Relaxed point defects in WOsIr2 (Cmcm)

Each is one defect in a periodic cell, named by the atoms that it adds and removes. Nearby atoms may have rearranged, and its site needn't be the most stable one. Unless it was free, the lattice is the bulk crystal's, which may come from another functional.

One W vacancy (Ir24Os12W11), relaxed in r2SCAN:
47
Lattice="-5.4718 0 8.7754 2.7359 -4.8022 8.7754 5.4718 0 17.5508" pbc="T T T"
Os -0.002 -1.595 5.484
Ir -1.363 -0.794 7.67
Ir 1.363 -0.816 7.65
Ir 1.383 -4.008 9.873
W -2.725 -1.621 9.875
Os 0.018 -1.592 9.87
W 0.01 -3.17 12.045
Os 2.736 -3.163 12.06
Ir -4.118 -0.814 12.069
Ir -1.36 -0.795 12.069
Ir 1.366 -0.816 12.087
Ir 1.375 -3.995 14.244
Ir 4.09 -3.995 14.24
W 2.735 -1.614 14.237
Ir -1.375 -3.995 14.276
W -2.735 -1.614 14.283
Os 0 -1.583 14.26
Ir -1.366 -0.816 16.433
Os -2.736 -3.163 16.46
W -0.01 -3.17 16.475
Os 2.728 -3.209 16.45
Ir 1.36 -0.795 16.451
Ir 4.118 -0.814 16.451
Ir -1.383 -4.008 18.647
Ir 1.383 -4.003 18.646
Ir 4.092 -4.012 18.647
Os -0.018 -1.592 18.65
W 2.725 -1.621 18.645
Os 5.472 -1.595 18.648
W -0.016 -3.174 20.821
Os 2.732 -3.205 20.842
W 5.475 -3.207 20.815
Ir 4.116 -0.814 20.845
Ir -1.363 -0.816 20.87
Ir 1.363 -0.794 20.85
Ir 1.371 -3.995 23.03
Ir 4.101 -3.995 23.041
Os 0.002 -1.595 23.036
W 2.736 -1.618 23.035
Ir 6.854 -3.995 23.055
Os 2.74 -3.205 25.228
W 5.487 -3.174 25.249
Ir 1.356 -0.814 25.225
W -0.003 -3.207 25.256
Ir 1.38 -4.012 27.424
Ir 4.089 -4.003 27.424
Os 2.743 -3.209 29.621

One Os vacancy (Ir24Os11W12), relaxed in r2SCAN:
47
Lattice="-5.4718 0 8.7754 2.7359 -4.8022 8.7754 5.4718 0 17.5508" pbc="T T T"
Os -0.002 -1.593 5.482
Ir -1.365 -0.809 7.683
Ir 1.364 -0.814 7.682
Ir 1.373 -3.998 9.872
W -2.792 -1.615 9.874
Os -0.015 -1.599 9.869
W 2.736 -1.623 9.872
Os 2.738 -3.234 12.046
W 0.004 -3.187 12.06
Ir -4.115 -0.813 12.079
Ir -1.363 -0.807 12.071
Ir 1.361 -0.811 12.068
Ir -1.38 -3.996 14.238
Ir 1.38 -3.996 14.282
Ir 4.1 -3.994 14.291
W -2.74 -1.623 14.259
Os 0 -1.59 14.26
W 2.74 -1.623 14.261
Ir 1.363 -0.807 16.449
Ir 4.115 -0.813 16.441
Os -2.738 -3.234 16.474
W -0.004 -3.187 16.46
Os 2.754 -3.202 16.465
Ir -1.361 -0.811 16.452
Ir -1.373 -3.998 18.648
Ir 1.375 -3.996 18.649
Ir 4.088 -4.013 18.649
W 2.792 -1.615 18.646
Os 0.015 -1.599 18.651
W 0 -3.188 20.837
Os 2.751 -3.202 20.832
W 5.47 -3.144 20.818
Ir -1.364 -0.814 20.838
Ir 1.365 -0.809 20.837
Ir 4.119 -0.812 20.85
Ir 1.372 -3.996 23.044
Ir 4.1 -3.996 23.026
Ir 6.844 -3.994 23.004
Os 0.002 -1.593 23.038
W 2.736 -1.613 23.035
Os 2.72 -3.202 25.238
W 5.472 -3.188 25.234
Ir 1.353 -0.812 25.221
W 0.002 -3.144 25.253
Ir 1.384 -4.013 27.422
Ir 4.097 -3.996 27.422
Os 2.718 -3.202 29.606

One Ir vacancy (Ir23Os12W12), relaxed in r2SCAN:
47
Lattice="-5.4718 0 8.7754 2.7359 -4.8022 8.7754 5.4718 0 17.5508" pbc="T T T"
Os -0.002 -1.592 5.498
Ir -1.371 -0.792 7.676
Ir 1.365 -0.801 7.686
Ir 1.368 -4.011 9.871
W 2.763 -1.677 9.873
W -2.765 -1.577 9.869
Os -0.003 -1.599 9.872
W -0.001 -3.177 12.058
Os 2.768 -3.221 12.055
Ir -4.115 -0.775 12.069
Ir -1.372 -0.794 12.059
Ir 1.363 -0.803 12.069
Ir -1.372 -4.001 14.255
Ir 1.378 -4.002 14.275
Ir 4.101 -4.002 14.263
W -2.736 -1.626 14.264
Os -0.001 -1.602 14.263
W 2.739 -1.629 14.255
Ir -1.357 -0.807 16.45
Os -2.703 -3.222 16.464
W -0.04 -3.197 16.484
Os 2.741 -3.203 16.458
Ir 1.364 -0.8 16.453
Ir 4.127 -0.796 16.465
Ir 1.39 -4.001 18.647
Ir 4.113 -3.998 18.647
Os -0.017 -1.597 18.647
W 2.73 -1.626 18.647
Os 5.474 -1.581 18.647
W -0.04 -3.201 20.808
Os 2.738 -3.204 20.841
W 5.47 -3.177 20.838
Ir -1.357 -0.806 20.848
Ir 1.367 -0.801 20.833
Ir 4.126 -0.795 20.827
Ir 1.373 -3.999 23.03
Ir 4.095 -4.004 23.035
Ir 6.851 -4.004 23.023
Os -0.002 -1.602 23.014
W 2.736 -1.618 23.033
W -0.001 -3.177 25.231
Os 2.735 -3.201 25.224
W 5.47 -3.18 25.237
Ir 1.357 -0.775 25.221
Ir 1.37 -3.997 27.423
Ir 4.084 -3.991 27.424
Os 2.737 -3.2 29.614
